Relaxed crystal structures

AuAlO3 (C2/m), relaxed in r2SCAN+rVV10:
{"group": "C2/m", "cell": {"a": 14.432, "b": 3.146, "c": 7.078, "beta": 130.75}, "sites": [["Al", "4i", 0.1847, 0, 0.0402], ["Au", "4i", 0.573, 0, 0.2748], ["O", "4i", 0.7542, 0, 0.1393], ["O", "4i", 0.0235, 0, 0.7491], ["O", "4i", 0.1603, 0, 0.2746]]}
